Relaxed surfaces of ZnSiPAs (Cc)

Miller indices refer to the conventional cell with roughly a = 7.8 Å, b = 7.8 Å, c = 6.6 Å, beta = 126.1°. A slab's termination, or an adsorbate's site, needn't be the most stable one. Unless it was free, the lattice is the bulk crystal's, which may come from another functional.

A (010) slab with O added as an adsorbate (4 As, 1 O, 4 P, 4 Si and 4 Zn atoms), relaxed in r2SCAN with the first 8 atoms held:
17
Lattice="6.5779 0 0 -2.0383 6.3066 0 0 0 19.9074" pbc="T T F"
P 0.119 2.377 5.43
As 2.203 5.453 5.671
Zn 6.436 0.208 6.225
Si 1.927 3.189 6.234
Zn -0.797 3.153 7.513
As 3.467 2.272 7.71
Si 1.32 6.205 7.715
P -0.84 5.499 7.836
P 2.435 5.511 9.582
As 0.225 2.297 9.68
Si -1.986 6.233 9.688
Zn 2.644 3.161 9.924
Zn 3.02 0.132 11.165
Si 5.278 3.202 11.204
As -1.211 5.453 11.753
P 3.205 2.256 12.102
O 4.899 2.291 12.517

A (010) slab (4 As, 4 P, 4 Si and 4 Zn atoms), relaxed in r2SCAN with the first 8 atoms held:
16
Lattice="6.5779 0 0 -2.0383 6.3066 0 0 0 19.9074" pbc="T T F"
P 0.119 2.377 5.43
As 2.203 5.453 5.671
Zn 6.436 0.208 6.225
Si 1.927 3.189 6.234
Zn -0.797 3.153 7.513
As 3.467 2.272 7.71
Si 1.32 6.205 7.715
P -0.84 5.499 7.836
P 2.45 5.499 9.571
As 0.177 2.272 9.696
Si -1.968 6.206 9.693
Zn 2.495 3.154 9.899
Zn 3.149 0.205 11.185
Si 5.218 3.188 11.175
As -1.087 5.454 11.738
P 3.409 2.375 11.98

A (010) slab with S added as an adsorbate (4 As, 4 P, 1 S, 4 Si and 4 Zn atoms), relaxed in r2SCAN with the first 8 atoms held:
17
Lattice="6.5779 0 0 -2.0383 6.3066 0 0 0 19.9074" pbc="T T F"
P 0.119 2.377 5.43
As 2.203 5.453 5.671
Zn 6.436 0.208 6.225
Si 1.927 3.189 6.234
Zn -0.797 3.153 7.513
As 3.467 2.272 7.71
Si 1.32 6.205 7.715
P -0.84 5.499 7.836
P 2.436 5.546 9.596
As 0.143 2.272 9.68
Si -1.963 6.21 9.71
Zn 2.429 3.21 9.783
Zn 3.029 0.184 11.176
Si 5.303 3.162 11.334
As -1.165 5.455 11.771
P 3.2 2.356 12.006
S 5.081 2.105 13.133

A (010) slab with S added as an adsorbate (4 As, 4 P, 1 S, 4 Si and 4 Zn atoms), relaxed in r2SCAN with the first 8 atoms held:
17
Lattice="6.5779 0 0 -2.0383 6.3066 0 0 0 19.9074" pbc="T T F"
P 0.119 2.377 5.43
As 2.203 5.453 5.671
Zn 6.436 0.208 6.225
Si 1.927 3.189 6.234
Zn -0.797 3.153 7.513
As 3.467 2.272 7.71
Si 1.32 6.205 7.715
P -0.84 5.499 7.836
P 2.464 5.523 9.568
As 0.1 2.288 9.723
Si -1.949 6.203 9.72
Zn 2.451 3.129 9.754
Si 5.145 3.24 11.231
Zn 1.27 5.285 11.563
As -1.141 5.466 11.819
P 3.262 2.307 11.855
S 2.265 3.768 12.996

A (010) slab with S added as an adsorbate (4 As, 4 P, 1 S, 4 Si and 4 Zn atoms), relaxed in r2SCAN with the first 8 atoms held:
17
Lattice="6.5779 0 0 -2.0383 6.3066 0 0 0 19.9074" pbc="T T F"
P 0.119 2.377 5.43
As 2.203 5.453 5.671
Zn 6.436 0.208 6.225
Si 1.927 3.189 6.234
Zn -0.797 3.153 7.513
As 3.467 2.272 7.71
Si 1.32 6.205 7.715
P -0.84 5.499 7.836
P 2.45 5.522 9.59
As 0.173 2.288 9.678
Si -1.959 6.217 9.715
Zn 2.488 3.169 9.803
Si 5.334 3.243 11.263
Zn 1.106 6.251 11.354
P 3.441 2.285 11.846
As -1.169 5.509 11.83
S 2.235 3.446 12.962
